Relaxed structures: P63/mmc Ti(0001) on R-3m B6P(0001)

4 cells of Ti(0001) on 1 of B6P(0001), with [2-1-10] along [11-20]; the film is strained by +1.9% and +1.9% in the plane and −1.1% along its normal. The learned potential PET-MAD placed the film on the substrate, for up to three pairs of terminations. DFT then relaxed up to 6 Å on each side of the interface, with the rest of the substrate held and the rest of the film rigid, and the same atoms of each slab alone.

The strained slab of P63/mmc Ti(0001) alone (Ti20), relaxed in r2SCAN+rVV10:
20
Lattice="5.9723 0 0 -2.9861 5.1722 0 0 0 22.4" pbc="T T F"
Ti 1.492 0.847 6.754
Ti 4.483 0.849 6.753
Ti 0 3.433 6.756
Ti 2.987 3.436 6.752
Ti -0.006 1.715 8.872
Ti 2.979 1.715 8.868
Ti -1.5 4.301 8.871
Ti 1.486 4.301 8.87
Ti 1.488 0.849 11.199
Ti 4.474 0.849 11.199
Ti -0.005 3.435 11.199
Ti 2.981 3.435 11.199
Ti -0.004 1.71 13.532
Ti 2.982 1.71 13.532
Ti -1.497 4.296 13.532
Ti 1.489 4.296 13.532
Ti 1.478 0.851 15.676
Ti 4.464 0.851 15.676
Ti -0.015 3.437 15.676
Ti 2.971 3.437 15.676
